Relaxed structures from a DFT study of Ni(tmeda)Cl2 adsorbed on Ni/Si-terminated NiSi(111) precovered with 2.6 H per nm²

They can include metastable forms and reference structures, such as a clean host or a free molecule. Learned potentials proposed many of the starting structures, and made any amorphous part.

A slab (C6Cl2H20N2Ni57Si64, net moment 1.1 μB), relaxed in rev-vdW-DF2 with the first 68 atoms held:
151
Lattice="12.7812 0 0 -2.3901 12.0786 0 0 0 27.5" pbc="T T F"
Si 12.391 1.375 6
Si 5.402 4.395 6
Si 11.195 7.415 6
Si 4.207 10.434 6
Ni 7.761 0.351 6.214
Ni 0.773 3.371 6.214
Ni 6.566 6.391 6.214
Ni -0.422 9.41 6.214
Si 2.795 2.331 6.349
Si 8.588 5.351 6.349
Si 1.6 8.37 6.349
Si 7.393 11.39 6.349
Si 8.068 2.721 6.425
Si 1.08 5.741 6.425
Si 6.873 8.76 6.425
Si -0.115 11.78 6.425
Ni 10.09 1.681 6.56
Ni 3.102 4.701 6.56
Ni 8.895 7.721 6.56
Ni 1.907 10.74 6.56
Si 5.46 0.657 6.774
Si 11.253 3.677 6.774
Si 4.265 6.697 6.774
Si 10.058 9.716 6.774
Ni 4.741 2.824 7.511
Ni 10.534 5.844 7.511
Ni 3.546 8.863 7.511
Ni 9.339 11.883 7.511
Ni 1.213 1.257 7.78
Ni 7.007 4.277 7.78
Ni 0.018 7.296 7.78
Ni 5.811 10.316 7.78
Si 7.483 0.404 8.517
Si 0.494 3.424 8.517
Si 6.288 6.443 8.517
Si -0.701 9.463 8.517
Ni 8.646 2.4 8.731
Ni 1.658 5.42 8.731
Ni 7.451 8.439 8.731
Ni 0.463 11.459 8.731
Si 10.668 1.36 8.866
Si 3.16 1.75 8.942
Si 3.68 4.379 8.866
Si 8.953 4.77 8.942
Si 9.473 7.399 8.866
Si 1.965 7.789 8.942
Si 2.485 10.419 8.866
Si 7.758 10.809 8.942
Ni 5.182 0.71 9.077
Ni 10.975 3.73 9.077
Ni 3.987 6.749 9.077
Ni 9.78 9.769 9.077
Si 6.345 2.706 9.291
Si -0.643 5.725 9.291
Si 5.15 8.745 9.291
Si -1.838 11.765 9.291
Ni -0.167 1.853 10.028
Ni 5.627 4.873 10.028
Ni -1.362 7.892 10.028
Ni 4.432 10.912 10.028
Ni 9.087 0.286 10.296
Ni 2.099 3.305 10.296
Ni 7.892 6.325 10.296
Ni 0.903 9.345 10.296
Si 8.368 2.453 11.033
Si 1.38 5.472 11.033
Si 7.173 8.492 11.033
Si 0.185 11.512 11.033
Ni 2.539 7.485 11.245
Ni 3.725 1.452 11.281
Ni 9.516 4.472 11.252
Ni 8.319 10.508 11.257
Si 5.744 0.363 11.432
Si 11.548 3.396 11.422
Si 4.036 3.822 11.427
Si 4.563 6.429 11.405
Si 9.833 6.841 11.432
Si 10.336 9.438 11.435
Si 11.027 0.784 11.468
Si 2.843 9.849 11.479
Ni -2.135 11.794 11.55
Ni 6.057 2.732 11.568
Ni -0.921 5.766 11.582
Ni 4.856 8.78 11.553
Si 0.265 7.75 11.745
Si 1.429 1.716 11.766
Si 7.219 4.739 11.793
Si 6.034 10.775 11.767
Ni 7.694 0.896 12.58
Ni 0.71 3.913 12.572
Ni 6.429 6.936 12.714
Ni -0.543 9.932 12.667
Ni 9.947 2.34 12.827
Ni 2.976 5.378 12.832
Ni 8.749 8.392 12.832
Ni 1.737 11.394 12.851
Ni 4.514 3.416 13.606
Si 9.169 4.365 13.613
Ni 10.315 6.435 13.629
Si 2.22 7.42 13.648
Ni 11.543 0.432 13.681
Si 3.345 1.37 13.662
Ni 3.332 9.514 13.698
Si 7.975 10.439 13.659
Ni 1.043 1.7 13.946
Si 6.489 2.367 13.921
Ni -0.131 7.577 13.895
Si 5.359 8.562 13.875
Ni 5.639 10.766 13.942
Si -1.569 11.567 13.851
Si 11.87 2.832 14.01
Ni 6.864 4.625 14.015
Si -0.529 5.337 13.966
Si 3.673 11.9 14.005
Si 4.854 5.707 14.058
Si 10.674 8.733 14.097
Si 8.145 6.613 14.201
Si 9.317 0.615 14.269
Si 2.309 3.66 14.26
Si 1.093 9.604 14.284
H 10.45 9.288 15.483
H 9.064 0.955 15.723
H 2.064 4.029 15.704
H 0.852 9.882 15.747
H 5.097 2.305 16.29
H 9.103 3.142 16.322
H 9.851 4.766 16.315
Cl 4.679 6.119 16.283
Cl 7.837 7.115 16.323
H 3.931 3.511 16.893
Ni 6.758 5.112 16.878
C 9.532 3.931 16.953
H 7.185 2.097 17.204
C 4.715 2.805 17.189
H 10.42 3.528 17.48
H 4.289 2.045 17.872
N 5.812 3.532 17.858
N 8.528 4.412 17.925
H 9.568 6.239 18.14
C 6.9 2.572 18.156
H 6.536 1.774 18.835
C 8.08 3.284 18.781
H 4.398 4.757 18.819
C 9.16 5.445 18.773
H 8.911 2.573 18.947
C 5.264 4.142 19.091
H 9.982 5.004 19.369
H 8.414 5.88 19.452
H 6.005 4.787 19.579
H 4.941 3.356 19.802
H 7.802 3.688 19.765

A slab (C6Cl2H20N2Ni57Si64), relaxed in rev-vdW-DF2 with the first 68 atoms held:
151
Lattice="12.7812 0 0 -2.3901 12.0786 0 0 0 27.5" pbc="T T F"
Si 12.391 1.375 6
Si 5.402 4.395 6
Si 11.195 7.415 6
Si 4.207 10.434 6
Ni 7.761 0.351 6.214
Ni 0.773 3.371 6.214
Ni 6.566 6.391 6.214
Ni -0.422 9.41 6.214
Si 2.795 2.331 6.349
Si 8.588 5.351 6.349
Si 1.6 8.37 6.349
Si 7.393 11.39 6.349
Si 8.068 2.721 6.425
Si 1.08 5.741 6.425
Si 6.873 8.76 6.425
Si -0.115 11.78 6.425
Ni 10.09 1.681 6.56
Ni 3.102 4.701 6.56
Ni 8.895 7.721 6.56
Ni 1.907 10.74 6.56
Si 5.46 0.657 6.774
Si 11.253 3.677 6.774
Si 4.265 6.697 6.774
Si 10.058 9.716 6.774
Ni 4.741 2.824 7.511
Ni 10.534 5.844 7.511
Ni 3.546 8.863 7.511
Ni 9.339 11.883 7.511
Ni 1.213 1.257 7.78
Ni 7.007 4.277 7.78
Ni 0.018 7.296 7.78
Ni 5.811 10.316 7.78
Si 7.483 0.404 8.517
Si 0.494 3.424 8.517
Si 6.288 6.443 8.517
Si -0.701 9.463 8.517
Ni 8.646 2.4 8.731
Ni 1.658 5.42 8.731
Ni 7.451 8.439 8.731
Ni 0.463 11.459 8.731
Si 10.668 1.36 8.866
Si 3.16 1.75 8.942
Si 3.68 4.379 8.866
Si 8.953 4.77 8.942
Si 9.473 7.399 8.866
Si 1.965 7.789 8.942
Si 2.485 10.419 8.866
Si 7.758 10.809 8.942
Ni 5.182 0.71 9.077
Ni 10.975 3.73 9.077
Ni 3.987 6.749 9.077
Ni 9.78 9.769 9.077
Si 6.345 2.706 9.291
Si -0.643 5.725 9.291
Si 5.15 8.745 9.291
Si -1.838 11.765 9.291
Ni -0.167 1.853 10.028
Ni 5.627 4.873 10.028
Ni -1.362 7.892 10.028
Ni 4.432 10.912 10.028
Ni 9.087 0.286 10.296
Ni 2.099 3.305 10.296
Ni 7.892 6.325 10.296
Ni 0.903 9.345 10.296
Si 8.368 2.453 11.033
Si 1.38 5.472 11.033
Si 7.173 8.492 11.033
Si 0.185 11.512 11.033
Ni 8.311 10.505 11.248
Ni 3.743 1.439 11.268
Ni 9.523 4.473 11.278
Ni 2.543 7.482 11.305
Si 5.767 0.378 11.415
Si 11.532 3.382 11.428
Si 4.058 3.782 11.436
Si 4.559 6.408 11.433
Si 9.831 6.837 11.428
Si 10.326 9.436 11.428
Si 11.024 0.782 11.475
Si 2.859 9.834 11.465
Ni -2.131 11.795 11.546
Ni 6.074 2.729 11.571
Ni -0.919 5.755 11.581
Ni 4.877 8.774 11.584
Si 1.454 1.698 11.747
Si 0.261 7.741 11.739
Si 7.234 4.743 11.751
Si 6.022 10.803 11.761
Ni 0.706 3.877 12.545
Ni 6.48 6.953 12.614
Ni -0.543 9.901 12.631
Ni 7.629 0.973 12.745
Ni 2.94 5.31 12.776
Ni 8.759 8.387 12.839
Ni 1.707 11.34 12.825
Ni 9.931 2.334 12.851
Ni 10.299 6.407 13.612
Si 8.003 10.441 13.647
Ni 11.575 0.419 13.67
Si 3.445 1.384 13.66
Ni 4.539 3.47 13.673
Si 9.108 4.351 13.662
Ni 3.328 9.433 13.684
Si 2.227 7.325 13.773
Si -1.556 11.517 13.85
Ni 1.08 1.646 13.916
Ni 6.795 4.712 13.906
Ni -0.127 7.515 13.893
Si 5.407 8.502 13.922
Ni 5.65 10.731 13.926
Si 3.637 11.778 13.877
Si 11.893 2.788 13.999
Si -0.573 5.272 13.957
Si 4.815 5.851 14.016
Si 10.69 8.704 14.081
Si 6.509 2.459 14.169
Si 2.307 3.599 14.224
Si 8.129 6.624 14.23
Si 1.069 9.552 14.248
Si 9.362 0.583 14.291
Ni 3.981 7.488 15.381
H 10.496 9.261 15.471
H 1.986 3.879 15.669
H 0.765 9.856 15.693
H 9.216 0.817 15.767
Cl 6.718 2.166 16.303
Cl 7.878 6.985 16.315
H 5.567 10.571 16.328
H 4.021 4.435 16.388
H 3.278 11.175 16.441
H 1.942 5.583 16.674
H 5.525 5.153 17.016
H 6.184 9.104 17.116
C 4.443 5.063 17.179
N 3.822 6.411 17.161
C 5.456 9.92 17.21
H 1.856 7.237 17.311
N 4.082 9.405 17.262
C 3.156 10.542 17.332
C 2.365 6.271 17.414
H 2.12 10.184 17.37
H 5.548 7.217 18.035
H 5.685 10.522 18.114
H 4.26 4.58 18.157
H 3.361 11.169 18.225
C 4.472 7.177 18.261
H 2.189 5.865 18.429
C 3.899 8.562 18.448
H 2.824 8.503 18.667
H 4.352 6.607 19.204
H 4.375 9.026 19.338

A slab (C6Cl2H20N2Ni57Si64, net moment 1.2 μB), relaxed in rev-vdW-DF2 with the first 68 atoms held:
151
Lattice="12.7812 0 0 -2.3901 12.0786 0 0 0 27.5" pbc="T T F"
Si 12.391 1.375 6
Si 5.402 4.395 6
Si 11.195 7.415 6
Si 4.207 10.434 6
Ni 7.761 0.351 6.214
Ni 0.773 3.371 6.214
Ni 6.566 6.391 6.214
Ni -0.422 9.41 6.214
Si 2.795 2.331 6.349
Si 8.588 5.351 6.349
Si 1.6 8.37 6.349
Si 7.393 11.39 6.349
Si 8.068 2.721 6.425
Si 1.08 5.741 6.425
Si 6.873 8.76 6.425
Si -0.115 11.78 6.425
Ni 10.09 1.681 6.56
Ni 3.102 4.701 6.56
Ni 8.895 7.721 6.56
Ni 1.907 10.74 6.56
Si 5.46 0.657 6.774
Si 11.253 3.677 6.774
Si 4.265 6.697 6.774
Si 10.058 9.716 6.774
Ni 4.741 2.824 7.511
Ni 10.534 5.844 7.511
Ni 3.546 8.863 7.511
Ni 9.339 11.883 7.511
Ni 1.213 1.257 7.78
Ni 7.007 4.277 7.78
Ni 0.018 7.296 7.78
Ni 5.811 10.316 7.78
Si 7.483 0.404 8.517
Si 0.494 3.424 8.517
Si 6.288 6.443 8.517
Si -0.701 9.463 8.517
Ni 8.646 2.4 8.731
Ni 1.658 5.42 8.731
Ni 7.451 8.439 8.731
Ni 0.463 11.459 8.731
Si 10.668 1.36 8.866
Si 3.16 1.75 8.942
Si 3.68 4.379 8.866
Si 8.953 4.77 8.942
Si 9.473 7.399 8.866
Si 1.965 7.789 8.942
Si 2.485 10.419 8.866
Si 7.758 10.809 8.942
Ni 5.182 0.71 9.077
Ni 10.975 3.73 9.077
Ni 3.987 6.749 9.077
Ni 9.78 9.769 9.077
Si 6.345 2.706 9.291
Si -0.643 5.725 9.291
Si 5.15 8.745 9.291
Si -1.838 11.765 9.291
Ni -0.167 1.853 10.028
Ni 5.627 4.873 10.028
Ni -1.362 7.892 10.028
Ni 4.432 10.912 10.028
Ni 9.087 0.286 10.296
Ni 2.099 3.305 10.296
Ni 7.892 6.325 10.296
Ni 0.903 9.345 10.296
Si 8.368 2.453 11.033
Si 1.38 5.472 11.033
Si 7.173 8.492 11.033
Si 0.185 11.512 11.033
Ni 9.527 4.469 11.215
Ni 3.729 1.457 11.286
Ni 2.531 7.484 11.267
Ni 8.319 10.506 11.27
Si 5.745 0.367 11.429
Si 11.544 3.397 11.419
Si 4.038 3.825 11.404
Si 4.556 6.431 11.409
Si 10.347 9.438 11.426
Si 11.023 0.792 11.466
Si 9.834 6.84 11.461
Si 2.838 9.851 11.467
Ni 6.078 2.759 11.607
Ni -0.93 5.772 11.589
Ni 4.851 8.783 11.557
Ni -2.128 11.806 11.587
Si 1.431 1.721 11.763
Si 7.247 4.742 11.784
Si 0.246 7.76 11.766
Si 6.029 10.778 11.763
Ni 7.683 0.899 12.582
Ni 0.699 3.905 12.568
Ni -0.488 9.942 12.576
Ni 6.433 6.916 12.71
Ni 9.935 2.358 12.827
Ni 2.962 5.358 12.839
Ni 8.737 8.397 12.839
Ni 1.745 11.392 12.84
Ni 4.45 3.396 13.581
Si 9.283 4.431 13.568
Ni 11.484 0.44 13.679
Si 3.31 1.329 13.667
Ni 10.329 6.509 13.692
Si 2.192 7.404 13.667
Ni 3.324 9.488 13.684
Si 7.948 10.448 13.667
Ni 1.003 1.579 13.93
Si 6.322 2.24 13.94
Ni -0.151 7.631 13.934
Si 5.34 8.523 13.876
Ni 5.63 10.739 13.937
Si 11.875 2.824 14.012
Ni 6.887 4.564 14.009
Si -0.506 5.365 13.958
Si 4.861 5.675 14.046
Si 10.7 8.867 14.011
Si -1.753 11.385 13.951
Si 3.668 11.857 14.03
Si 8.128 6.595 14.205
Si 9.275 0.63 14.263
Si 2.262 3.591 14.253
Si 1.096 9.63 14.275
H 7.186 3.244 14.983
H 9.02 0.969 15.717
H 2.011 3.929 15.703
H 0.835 9.954 15.725
H 9.867 4.703 16.297
Cl 4.699 6.04 16.278
Cl 7.83 7.109 16.322
H 5.203 2.219 16.365
H 9.116 3.083 16.382
H 4.005 3.43 16.889
Ni 6.79 5.084 16.895
C 9.555 3.896 16.974
C 4.789 2.746 17.233
H 7.253 2.064 17.334
H 10.449 3.512 17.503
H 4.352 2.002 17.927
N 5.856 3.51 17.909
N 8.568 4.425 17.94
H 9.638 6.245 18.066
C 6.955 2.583 18.259
C 9.225 5.484 18.737
H 4.403 4.739 18.808
C 8.124 3.341 18.851
H 6.601 1.813 18.974
H 8.96 2.649 19.063
C 5.269 4.14 19.114
H 10.047 5.056 19.341
H 8.493 5.959 19.404
H 5.99 4.805 19.605
H 4.937 3.366 19.833
H 7.834 3.796 19.809

A slab (C6Cl2H20N2Ni57Si64, net moment 1.1 μB), relaxed in rev-vdW-DF2 with the first 68 atoms held:
151
Lattice="12.7812 0 0 -2.3901 12.0786 0 0 0 27.5" pbc="T T F"
Si 12.391 1.375 6
Si 5.402 4.395 6
Si 11.195 7.415 6
Si 4.207 10.434 6
Ni 7.761 0.351 6.214
Ni 0.773 3.371 6.214
Ni 6.566 6.391 6.214
Ni -0.422 9.41 6.214
Si 2.795 2.331 6.349
Si 8.588 5.351 6.349
Si 1.6 8.37 6.349
Si 7.393 11.39 6.349
Si 8.068 2.721 6.425
Si 1.08 5.741 6.425
Si 6.873 8.76 6.425
Si -0.115 11.78 6.425
Ni 10.09 1.681 6.56
Ni 3.102 4.701 6.56
Ni 8.895 7.721 6.56
Ni 1.907 10.74 6.56
Si 5.46 0.657 6.774
Si 11.253 3.677 6.774
Si 4.265 6.697 6.774
Si 10.058 9.716 6.774
Ni 4.741 2.824 7.511
Ni 10.534 5.844 7.511
Ni 3.546 8.863 7.511
Ni 9.339 11.883 7.511
Ni 1.213 1.257 7.78
Ni 7.007 4.277 7.78
Ni 0.018 7.296 7.78
Ni 5.811 10.316 7.78
Si 7.483 0.404 8.517
Si 0.494 3.424 8.517
Si 6.288 6.443 8.517
Si -0.701 9.463 8.517
Ni 8.646 2.4 8.731
Ni 1.658 5.42 8.731
Ni 7.451 8.439 8.731
Ni 0.463 11.459 8.731
Si 10.668 1.36 8.866
Si 3.16 1.75 8.942
Si 3.68 4.379 8.866
Si 8.953 4.77 8.942
Si 9.473 7.399 8.866
Si 1.965 7.789 8.942
Si 2.485 10.419 8.866
Si 7.758 10.809 8.942
Ni 5.182 0.71 9.077
Ni 10.975 3.73 9.077
Ni 3.987 6.749 9.077
Ni 9.78 9.769 9.077
Si 6.345 2.706 9.291
Si -0.643 5.725 9.291
Si 5.15 8.745 9.291
Si -1.838 11.765 9.291
Ni -0.167 1.853 10.028
Ni 5.627 4.873 10.028
Ni -1.362 7.892 10.028
Ni 4.432 10.912 10.028
Ni 9.087 0.286 10.296
Ni 2.099 3.305 10.296
Ni 7.892 6.325 10.296
Ni 0.903 9.345 10.296
Si 8.368 2.453 11.033
Si 1.38 5.472 11.033
Si 7.173 8.492 11.033
Si 0.185 11.512 11.033
Ni 9.518 4.464 11.234
Ni 3.724 1.46 11.293
Ni 2.53 7.484 11.266
Ni 8.322 10.507 11.264
Si 5.739 0.362 11.434
Si 11.539 3.397 11.414
Si 4.028 3.834 11.422
Si 4.551 6.417 11.429
Si 10.35 9.436 11.422
Si 11.026 0.787 11.458
Ni 6.038 2.73 11.549
Si 9.83 6.832 11.467
Ni 4.842 8.781 11.54
Si 2.832 9.85 11.465
Ni -0.933 5.771 11.59
Ni -2.127 11.803 11.586
Si 1.431 1.72 11.761
Si 7.233 4.723 11.824
Si 0.246 7.758 11.767
Si 6.034 10.769 11.757
Ni 7.691 0.883 12.559
Ni 0.69 3.906 12.566
Ni -0.488 9.941 12.575
Ni 6.449 6.914 12.679
Ni 9.938 2.347 12.814
Ni 8.74 8.407 12.825
Ni 1.745 11.397 12.845
Ni 2.965 5.369 12.852
Ni 4.475 3.415 13.606
Si 9.261 4.407 13.613
Ni 11.481 0.437 13.673
Si 3.33 1.345 13.68
Ni 10.313 6.499 13.704
Si 2.192 7.405 13.672
Ni 3.328 9.491 13.672
Si 7.947 10.451 13.659
Si 5.353 8.522 13.824
Ni 1.007 1.574 13.924
Si 6.389 2.29 13.872
Ni -0.155 7.63 13.933
Ni 5.631 10.74 13.932
Si -1.757 11.381 13.949
Si 11.864 2.811 14.002
Si -0.519 5.363 13.959
Si 10.695 8.866 14.006
Si 3.676 11.871 14.024
Ni 6.923 4.593 14.055
Si 4.875 5.743 14.118
Si 2.266 3.591 14.235
Si 8.116 6.665 14.227
Si 9.27 0.636 14.275
Si 1.101 9.628 14.27
H 9.018 0.993 15.718
H 1.918 3.881 15.67
H 4.828 6.163 15.668
H 0.851 9.937 15.727
Cl 7.762 7.372 16.288
Cl 7.018 4.239 16.36
H 3.998 8.557 16.492
H 5.611 9.262 16.762
H 4.175 3.642 16.887
H 3.082 5.02 17.137
Ni 5.901 6.087 17.141
C 4.712 8.878 17.261
C 3.69 4.266 17.65
H 3.094 7.075 17.939
H 4.257 9.691 17.859
N 5.07 7.731 18.119
H 3.03 3.636 18.279
H 5.905 3.176 18.493
N 4.727 4.923 18.47
H 6.896 8.642 18.643
C 3.836 7.199 18.742
C 6.03 8.195 19.145
C 5.484 3.893 19.207
C 4.111 5.873 19.424
H 3.421 7.926 19.468
H 6.308 4.363 19.76
H 3.176 5.456 19.845
H 6.383 7.356 19.757
H 5.561 8.955 19.8
H 4.822 3.358 19.916
H 4.809 6.013 20.262

A slab (C6Cl2H20N2Ni57Si64, net moment 1.1 μB), relaxed in rev-vdW-DF2 with the first 68 atoms held:
151
Lattice="12.7812 0 0 -2.3901 12.0786 0 0 0 27.5" pbc="T T F"
Si 12.391 1.375 6
Si 5.402 4.395 6
Si 11.195 7.415 6
Si 4.207 10.434 6
Ni 7.761 0.351 6.214
Ni 0.773 3.371 6.214
Ni 6.566 6.391 6.214
Ni -0.422 9.41 6.214
Si 2.795 2.331 6.349
Si 8.588 5.351 6.349
Si 1.6 8.37 6.349
Si 7.393 11.39 6.349
Si 8.068 2.721 6.425
Si 1.08 5.741 6.425
Si 6.873 8.76 6.425
Si -0.115 11.78 6.425
Ni 10.09 1.681 6.56
Ni 3.102 4.701 6.56
Ni 8.895 7.721 6.56
Ni 1.907 10.74 6.56
Si 5.46 0.657 6.774
Si 11.253 3.677 6.774
Si 4.265 6.697 6.774
Si 10.058 9.716 6.774
Ni 4.741 2.824 7.511
Ni 10.534 5.844 7.511
Ni 3.546 8.863 7.511
Ni 9.339 11.883 7.511
Ni 1.213 1.257 7.78
Ni 7.007 4.277 7.78
Ni 0.018 7.296 7.78
Ni 5.811 10.316 7.78
Si 7.483 0.404 8.517
Si 0.494 3.424 8.517
Si 6.288 6.443 8.517
Si -0.701 9.463 8.517
Ni 8.646 2.4 8.731
Ni 1.658 5.42 8.731
Ni 7.451 8.439 8.731
Ni 0.463 11.459 8.731
Si 10.668 1.36 8.866
Si 3.16 1.75 8.942
Si 3.68 4.379 8.866
Si 8.953 4.77 8.942
Si 9.473 7.399 8.866
Si 1.965 7.789 8.942
Si 2.485 10.419 8.866
Si 7.758 10.809 8.942
Ni 5.182 0.71 9.077
Ni 10.975 3.73 9.077
Ni 3.987 6.749 9.077
Ni 9.78 9.769 9.077
Si 6.345 2.706 9.291
Si -0.643 5.725 9.291
Si 5.15 8.745 9.291
Si -1.838 11.765 9.291
Ni -0.167 1.853 10.028
Ni 5.627 4.873 10.028
Ni -1.362 7.892 10.028
Ni 4.432 10.912 10.028
Ni 9.087 0.286 10.296
Ni 2.099 3.305 10.296
Ni 7.892 6.325 10.296
Ni 0.903 9.345 10.296
Si 8.368 2.453 11.033
Si 1.38 5.472 11.033
Si 7.173 8.492 11.033
Si 0.185 11.512 11.033
Ni 3.716 1.442 11.257
Ni 9.529 4.463 11.272
Ni 2.525 7.491 11.262
Ni 8.324 10.499 11.265
Si 5.735 0.365 11.43
Si 11.034 0.782 11.448
Si 11.554 3.398 11.423
Si 4.535 6.408 11.423
Si 10.34 9.422 11.426
Si 4.033 3.81 11.464
Si 9.835 6.814 11.461
Si 2.842 9.841 11.469
Ni 6.059 2.74 11.582
Ni -0.924 5.757 11.58
Ni 4.859 8.775 11.577
Ni -2.122 11.793 11.582
Si 7.239 4.728 11.749
Si 0.247 7.749 11.737
Si 1.419 1.738 11.774
Si 6.036 10.768 11.755
Ni 7.682 0.862 12.569
Ni 6.499 6.902 12.554
Ni -0.505 9.934 12.561
Ni 0.655 3.955 12.694
Ni 9.907 2.307 12.808
Ni 2.928 5.381 12.842
Ni 8.733 8.361 12.827
Ni 1.744 11.384 12.836
Ni 11.483 0.399 13.662
Si 3.37 1.352 13.652
Ni 4.523 3.435 13.662
Si 9.203 4.387 13.666
Ni 10.293 6.469 13.689
Ni 3.288 9.448 13.679
Si 7.955 10.4 13.661
Ni 1.024 1.584 13.945
Si 6.453 2.3 13.948
Si 11.825 2.75 13.934
Ni 6.843 4.573 13.915
Si 4.91 5.801 13.949
Ni -0.189 7.61 13.869
Si 5.224 8.334 13.93
Ni 5.616 10.608 13.916
Si -1.733 11.381 13.941
Si 2.189 7.321 13.979
Si 10.665 8.835 14.005
Si 3.686 11.827 14.001
Si -0.583 5.358 14.136
Si 1.065 9.587 14.246
Si 9.261 0.544 14.255
Si 2.329 3.575 14.25
Si 8.068 6.596 14.259
H 9.001 0.869 15.706
H 7.785 6.915 15.707
H 0.767 9.92 15.688
H 2.195 3.832 15.803
Cl 2.471 6.907 16.293
Cl -0.379 5.237 16.435
H 1.086 1.768 16.599
H 4.863 5.036 16.633
H 4.459 3.327 16.864
H -0.46 2.529 17.047
Ni 1.814 4.821 17.131
C 0.467 2.1 17.445
C 4.707 4.257 17.391
H 2.943 2.035 17.875
H 5.646 4.117 17.962
H 0.223 1.224 18.077
N 1.192 3.121 18.226
H 4.241 6.679 18.228
N 3.605 4.666 18.288
C 2.454 2.534 18.726
H -0.612 3.952 18.918
C 3.998 5.915 18.974
C 0.325 3.567 19.337
C 3.351 3.612 19.297
H 2.248 1.759 19.491
H 4.304 3.174 19.649
H 4.882 5.74 19.617
H 3.164 6.276 19.59
H 0.802 4.374 19.907
H 0.1 2.723 20.018
H 2.872 4.084 20.168
